Relaxed structures: BaBiSbB2O7

In BaBiSbB2O7, every Ba atom was replaced by Ca, Sr or Pb. Each began in the structure of BaBiSbB2O7, and the atoms and the lattice relaxed within its symmetry.

CaBiSbB2O7 (R3), relaxed in PBEsol (VASP):
{"group": "R3", "cell": {"a": 4.94, "c": 21.294}, "sites": [["B", "3a", 0, 0, 0.4268], ["B", "3a", 0, 0, 0.5698], ["Bi", "3a", 0, 0, 0.7918], ["Ca", "3a", 0, 0, 0.0016], ["O", "3a", 0, 0, 0.4999], ["O", "9b", 0.0109, 0.7251, 0.4043], ["O", "9b", 0.0669, 0.6955, 0.2615], ["Sb", "3a", 0, 0, 0.2129]]}

CaBiSbB2O7 (R3), relaxed in r2SCAN (VASP):
{"group": "R3", "cell": {"a": 4.959, "c": 21.374}, "sites": [["B", "3a", 0, 0, 0.4265], ["B", "3a", 0, 0, 0.5695], ["Bi", "3a", 0, 0, 0.7913], ["Ca", "3a", 0, 0, 0.0015], ["O", "3a", 0, 0, 0.5], ["O", "9b", 0.0147, 0.7284, 0.4043], ["O", "9b", 0.0707, 0.7002, 0.2615], ["Sb", "3a", 0, 0, 0.2139]]}

SrBiSbB2O7 (R3), relaxed in PBEsol (VASP):
{"group": "R3", "cell": {"a": 5.012, "c": 21.908}, "sites": [["B", "3a", 0, 0, 0.4298], ["B", "3a", 0, 0, 0.5672], ["Bi", "3a", 0, 0, 0.7936], ["O", "3a", 0, 0, 0.4998], ["O", "9b", 0.0312, 0.7411, 0.4068], ["O", "9b", 0.0841, 0.7158, 0.259], ["Sb", "3a", 0, 0, 0.2109], ["Sr", "3a", 0, 0, 0.0012]]}

SrBiSbB2O7 (R3), relaxed in r2SCAN (VASP):
{"group": "R3", "cell": {"a": 5.035, "c": 21.951}, "sites": [["B", "3a", 0, 0, 0.4296], ["B", "3a", 0, 0, 0.567], ["Bi", "3a", 0, 0, 0.7932], ["O", "3a", 0, 0, 0.4999], ["O", "9b", 0.0362, 0.7454, 0.4068], ["O", "9b", 0.0891, 0.7218, 0.259], ["Sb", "3a", 0, 0, 0.2118], ["Sr", "3a", 0, 0, 0.0012]]}

PbBiSbB2O7 (R3), relaxed in PBEsol (VASP):
{"group": "R3", "cell": {"a": 5.041, "c": 21.948}, "sites": [["B", "3a", 0, 0, 0.4333], ["B", "3a", 0, 0, 0.5698], ["Bi", "3a", 0, 0, 0.2057], ["O", "3a", 0, 0, 0.501], ["O", "9b", 0.035, 0.6117, 0.0753], ["O", "9b", 0.0768, 0.701, 0.2596], ["Pb", "3a", 0, 0, 0.9962], ["Sb", "3a", 0, 0, 0.7891]]}

PbBiSbB2O7 (R3), relaxed in r2SCAN (VASP):
{"group": "R3", "cell": {"a": 5.063, "c": 21.98}, "sites": [["B", "3a", 0, 0, 0.4334], ["B", "3a", 0, 0, 0.5699], ["Bi", "3a", 0, 0, 0.2063], ["O", "3a", 0, 0, 0.501], ["O", "9b", 0.034, 0.6043, 0.0753], ["O", "9b", 0.0804, 0.7049, 0.2597], ["Pb", "3a", 0, 0, 0.9961], ["Sb", "3a", 0, 0, 0.7883]]}

PbBiSbB2O7 (R3), held on the lattice of BaBiSbB2O7, relaxed in HSE06 (VASP):
{"group": "R3", "cell": {"a": 5.109, "c": 22.575}, "sites": [["B", "3a", 0, 0, 0.4321], ["B", "3a", 0, 0, 0.5647], ["Bi", "3a", 0, 0, 0.7927], ["O", "3a", 0, 0, 0.4985], ["O", "9b", 0.0386, 0.7489, 0.4088], ["O", "9b", 0.0988, 0.7293, 0.2556], ["Pb", "3a", 0, 0, 0.0069], ["Sb", "3a", 0, 0, 0.212]]}

PbBiSbB2O7 (R3), held on the lattice of BaBiSbB2O7, relaxed in PBEsol (VASP):
{"group": "R3", "cell": {"a": 5.092, "c": 22.463}, "sites": [["B", "3a", 0, 0, 0.4347], ["B", "3a", 0, 0, 0.5686], ["Bi", "3a", 0, 0, 0.2065], ["O", "3a", 0, 0, 0.5013], ["O", "9b", 0.0367, 0.6115, 0.0769], ["O", "9b", 0.0775, 0.6996, 0.2584], ["Pb", "3a", 0, 0, 0.9944], ["Sb", "3a", 0, 0, 0.7885]]}

PbBiSbB2O7 (R3), held on the lattice of BaBiSbB2O7, relaxed in r2SCAN (VASP):
{"group": "R3", "cell": {"a": 5.123, "c": 22.458}, "sites": [["B", "3a", 0, 0, 0.4314], ["B", "3a", 0, 0, 0.5653], ["Bi", "3a", 0, 0, 0.7928], ["O", "3a", 0, 0, 0.4987], ["O", "9b", 0.0374, 0.7484, 0.4081], ["O", "9b", 0.0995, 0.7307, 0.2565], ["Pb", "3a", 0, 0, 0.0058], ["Sb", "3a", 0, 0, 0.2122]]}
